Relaxed structures: Fm-3m CdF2(111) on P42/mnm TiO2(110)

6 cells of CdF2(111) on 4 of TiO2(110), with [1-21] along [1-10]; the film is strained by +3.7% and −1.5% in the plane and −1.1% along its normal. The learned potential PET-MAD placed the film on the substrate, for up to three pairs of terminations. DFT then relaxed up to 6 Å on each side of the interface, with the rest of the substrate held and the rest of the film rigid, and the same atoms of each slab alone.

The interface (36 Cd, 72 F, 96 O and 48 Ti atoms), relaxed in r2SCAN+rVV10:
252
Lattice="0 6.4877 0 -11.8296 0 0 0 0 50.4" pbc="T T F"
O -11.819 6.484 6.848
O -8.862 6.484 6.848
O -5.905 6.484 6.848
O -2.947 6.484 6.848
Ti -10.333 0.003 7.91
Ti -7.375 0.003 7.91
Ti -4.418 0.003 7.91
Ti -1.461 0.003 7.91
O -10.346 2.026 7.976
O -7.389 2.026 7.976
O -4.431 2.026 7.976
O -1.474 2.026 7.976
O -10.345 4.46 7.982
O -7.387 4.46 7.982
O -4.43 4.46 7.982
O -1.473 4.46 7.982
Ti -11.826 3.245 8.304
Ti -8.869 3.245 8.304
Ti -5.911 3.245 8.304
Ti -2.954 3.245 8.304
O -8.872 0.003 9.387
O -5.915 0.003 9.387
O -2.957 0.003 9.387
O 0 0.003 9.387
O -8.872 3.242 10.101
O -5.915 3.242 10.101
O -2.957 3.242 10.101
O 0 3.242 10.101
Ti -11.818 6.487 11.239
Ti -8.861 6.487 11.239
Ti -5.903 6.487 11.239
Ti -2.946 6.487 11.239
O -10.351 1.298 11.348
O -7.394 1.298 11.348
O -4.436 1.298 11.348
O -1.479 1.298 11.348
O -10.352 5.187 11.347
O -7.394 5.187 11.347
O -4.437 5.187 11.347
O -1.48 5.187 11.347
Ti -10.351 3.243 11.459
Ti -7.394 3.243 11.459
Ti -4.437 3.243 11.459
Ti -1.479 3.243 11.459
O -8.872 3.244 12.635
O -5.915 3.244 12.635
O -2.957 3.244 12.635
O 0 3.244 12.635
O -8.872 0 13.339
O -5.915 0 13.339
O -2.957 0 13.339
O 0 0 13.339
Ti -10.351 0 14.609
Ti -7.394 0 14.609
Ti -4.436 0 14.609
Ti -1.479 0 14.609
O -10.351 1.974 14.609
O -7.394 1.974 14.609
O -4.436 1.974 14.609
O -1.479 1.974 14.609
Ti -8.872 3.244 14.609
Ti -5.915 3.244 14.609
Ti -2.957 3.244 14.609
Ti 0 3.244 14.609
O -10.351 4.514 14.609
O -7.394 4.514 14.609
O -4.436 4.514 14.609
O -1.479 4.514 14.609
O -8.872 0 15.879
O -5.915 0 15.879
O -2.957 0 15.879
O 0 0 15.879
O -8.872 3.244 16.583
O -5.915 3.244 16.583
O -2.957 3.244 16.583
O 0 3.244 16.583
Ti -8.872 0 17.853
Ti -5.915 0 17.853
Ti -2.957 0 17.853
Ti 0 0 17.853
O -10.351 1.27 17.853
O -7.394 1.27 17.853
O -4.436 1.27 17.853
O -1.479 1.27 17.853
Ti -10.351 3.244 17.853
Ti -7.394 3.244 17.853
Ti -4.436 3.244 17.853
Ti -1.479 3.244 17.853
O -10.351 5.218 17.853
O -7.394 5.218 17.853
O -4.436 5.218 17.853
O -1.479 5.218 17.853
O -8.872 3.244 19.123
O -5.915 3.244 19.123
O -2.957 3.244 19.123
O 0 3.244 19.123
O -8.872 0 19.827
O -5.915 0 19.827
O -2.957 0 19.827
O 0 0 19.827
Ti -10.337 0.014 21.068
Ti -7.382 0.031 21.055
O -10.349 1.959 21.099
O -7.404 1.964 21.089
O -4.439 1.965 21.076
O -1.47 1.96 21.084
Ti -11.806 3.243 21.136
Ti -2.934 3.2 21.117
Ti -8.852 3.266 21.15
Ti -5.896 3.263 21.128
O -10.351 4.522 21.096
O -7.394 4.526 21.102
O -4.439 4.528 21.103
O -1.478 4.522 21.095
Ti -4.418 6.48 21.067
Ti -1.468 6.459 21.06
O -5.917 0.031 22.364
O -2.954 0.027 22.367
O -11.828 6.473 22.376
O -8.875 6.472 22.383
O -5.931 3.216 23.038
O -2.954 3.208 23.023
O -11.824 3.229 23.053
O -8.881 3.234 23.069
Ti -5.892 0.043 24.255
Ti -2.94 0.044 24.281
Ti -4.42 3.329 24.328
O -4.435 5.247 24.282
O -1.505 5.215 24.343
Ti -11.819 6.416 24.268
Ti -8.848 6.413 24.289
O -10.363 1.213 24.402
O -7.401 1.239 24.403
O -1.47 1.246 24.394
O -4.424 1.285 24.398
Ti -10.318 3.147 24.43
Ti -7.37 3.218 24.43
Ti -1.449 3.231 24.369
O -10.359 5.183 24.414
O -7.363 5.218 24.39
O -8.848 3.179 25.61
O -0.028 3.195 25.595
O -5.874 3.293 25.579
O -2.972 3.31 25.554
F -5.74 0.029 26.245
F -8.888 6.381 26.261
F -0.115 6.36 26.276
F -3.035 6.455 26.292
Cd -4.628 1.787 27.277
Cd -2.535 4.561 27.355
Cd -0.41 1.787 27.469
Cd -6.525 4.771 27.493
Cd -10.424 4.947 27.463
Cd -8.535 1.737 27.612
F -2.524 2.12 27.895
F -10.399 2.819 27.874
F -6.549 2.584 27.978
F -4.504 4.059 28.102
F -0.623 4.205 28.21
F -10.483 0.449 28.325
F -8.479 4.301 28.276
F -7.112 0.194 28.379
F -4.521 1.536 29.558
F -2.628 5.157 29.558
F -0.675 1.673 29.736
F -8.566 1.773 29.899
F -6.422 4.832 29.919
F -10.492 4.899 29.932
Cd -6.536 0.575 30.508
Cd -2.61 0.661 30.543
Cd -4.552 3.822 30.496
Cd -8.485 3.886 30.541
Cd -0.59 3.866 30.519
Cd -10.48 0.599 30.571
F -2.616 2.858 31.201
F -10.553 2.739 31.33
F -6.433 2.679 31.297
F -8.484 6.026 31.301
F -4.506 6.028 31.304
F -0.689 6.019 31.29
F -10.478 0.543 32.828
F -6.534 0.543 32.828
F -2.591 0.543 32.828
F -8.506 3.787 32.828
F -4.563 3.787 32.828
F -0.62 3.787 32.828
Cd -10.478 2.716 33.591
Cd -6.534 2.716 33.591
Cd -2.591 2.716 33.591
Cd -8.506 5.96 33.591
Cd -4.563 5.96 33.591
Cd -0.62 5.96 33.591
F -8.506 1.645 34.355
F -4.563 1.645 34.355
F -0.62 1.645 34.355
F -10.478 4.889 34.355
F -6.535 4.889 34.355
F -2.591 4.889 34.355
F -10.478 2.706 35.9
F -6.534 2.706 35.9
F -2.591 2.706 35.9
F -8.506 5.949 35.9
F -4.563 5.949 35.9
F -0.62 5.949 35.9
Cd -8.506 1.635 36.663
Cd -4.563 1.635 36.663
Cd -0.62 1.635 36.663
Cd -10.478 4.879 36.663
Cd -6.534 4.879 36.663
Cd -2.591 4.879 36.663
F -10.478 0.564 37.427
F -6.535 0.564 37.427
F -2.591 0.564 37.427
F -8.506 3.808 37.427
F -4.563 3.808 37.427
F -0.62 3.808 37.427
F -8.505 1.586 38.957
F -4.562 1.586 38.957
F -0.619 1.586 38.957
F -10.477 4.83 38.957
F -6.534 4.83 38.957
F -2.591 4.83 38.957
Cd -10.476 0.505 39.724
Cd -6.533 0.505 39.724
Cd -2.59 0.505 39.724
Cd -8.504 3.749 39.724
Cd -4.561 3.749 39.724
Cd -0.618 3.749 39.724
F -10.476 2.671 40.472
F -6.532 2.671 40.472
F -2.589 2.671 40.472
F -8.504 5.915 40.472
F -4.561 5.915 40.472
F -0.618 5.915 40.472
F -10.475 0.458 42.012
F -6.532 0.458 42.012
F -2.589 0.458 42.012
F -8.503 3.701 42.012
F -4.56 3.701 42.012
F -0.617 3.701 42.012
Cd -10.473 2.617 42.79
Cd -6.529 2.617 42.79
Cd -2.586 2.617 42.79
Cd -8.501 5.861 42.79
Cd -4.558 5.861 42.79
Cd -0.614 5.861 42.79
F -8.504 1.51 43.549
F -4.561 1.51 43.549
F -0.618 1.51 43.549
F -10.476 4.754 43.549
F -6.532 4.754 43.549
F -2.589 4.754 43.549

The strained slab of Fm-3m CdF2(111) alone (36 Cd and 72 F atoms), relaxed in r2SCAN+rVV10:
108
Lattice="0 6.4877 0 -11.8296 0 0 0 0 30.24" pbc="T T F"
F -10.486 2.812 6.712
F -6.543 2.812 6.712
F -2.6 2.812 6.712
F -8.515 6.056 6.712
F -4.572 6.056 6.712
F -0.629 6.056 6.712
Cd -8.515 1.704 7.472
Cd -4.571 1.704 7.472
Cd -0.628 1.704 7.472
Cd -10.486 4.948 7.472
Cd -6.543 4.948 7.472
Cd -2.6 4.948 7.472
F -10.486 0.625 8.225
F -6.543 0.625 8.225
F -2.6 0.625 8.225
F -8.515 3.868 8.225
F -4.572 3.868 8.225
F -0.628 3.868 8.225
F -8.516 1.65 9.773
F -4.572 1.65 9.773
F -0.629 1.65 9.773
F -10.487 4.894 9.773
F -6.544 4.894 9.773
F -2.601 4.894 9.773
Cd -10.487 0.572 10.528
Cd -6.544 0.572 10.528
Cd -2.601 0.572 10.528
Cd -8.516 3.816 10.528
Cd -4.573 3.816 10.528
Cd -0.629 3.816 10.528
F -10.488 2.737 11.284
F -6.544 2.737 11.284
F -2.601 2.737 11.284
F -8.516 5.981 11.284
F -4.573 5.981 11.284
F -0.63 5.981 11.284
F -10.488 0.514 12.822
F -6.545 0.514 12.822
F -2.601 0.514 12.822
F -8.516 3.758 12.822
F -4.573 3.758 12.822
F -0.63 3.758 12.822
Cd -10.488 2.687 13.585
Cd -6.545 2.687 13.585
Cd -2.601 2.687 13.585
Cd -8.516 5.931 13.585
Cd -4.573 5.931 13.585
Cd -0.63 5.931 13.585
F -8.516 1.616 14.349
F -4.573 1.616 14.349
F -0.63 1.616 14.349
F -10.488 4.86 14.349
F -6.545 4.86 14.349
F -2.602 4.86 14.349
F -10.488 2.676 15.893
F -6.545 2.676 15.893
F -2.601 2.676 15.893
F -8.516 5.92 15.893
F -4.573 5.92 15.893
F -0.63 5.92 15.893
Cd -8.516 1.606 16.657
Cd -4.573 1.606 16.657
Cd -0.63 1.606 16.657
Cd -10.488 4.849 16.657
Cd -6.545 4.849 16.657
Cd -2.601 4.849 16.657
F -10.488 0.535 17.421
F -6.545 0.535 17.421
F -2.602 0.535 17.421
F -8.516 3.778 17.421
F -4.573 3.778 17.421
F -0.63 3.778 17.421
F -8.516 1.557 18.951
F -4.572 1.557 18.951
F -0.629 1.557 18.951
F -10.487 4.801 18.951
F -6.544 4.801 18.951
F -2.601 4.801 18.951
Cd -10.486 0.476 19.718
Cd -6.543 0.476 19.718
Cd -2.6 0.476 19.718
Cd -8.515 3.72 19.718
Cd -4.571 3.72 19.718
Cd -0.628 3.72 19.718
F -10.486 2.642 20.465
F -6.543 2.642 20.465
F -2.599 2.642 20.465
F -8.514 5.886 20.465
F -4.571 5.886 20.465
F -0.628 5.886 20.465
F -10.485 0.428 22.006
F -6.542 0.428 22.006
F -2.599 0.428 22.006
F -8.514 3.672 22.006
F -4.57 3.672 22.006
F -0.627 3.672 22.006
Cd -10.483 2.588 22.784
Cd -6.54 2.588 22.784
Cd -2.596 2.588 22.784
Cd -8.511 5.832 22.784
Cd -4.568 5.832 22.784
Cd -0.625 5.832 22.784
F -8.514 1.481 23.543
F -4.571 1.481 23.543
F -0.628 1.481 23.543
F -10.486 4.725 23.543
F -6.543 4.725 23.543
F -2.599 4.725 23.543
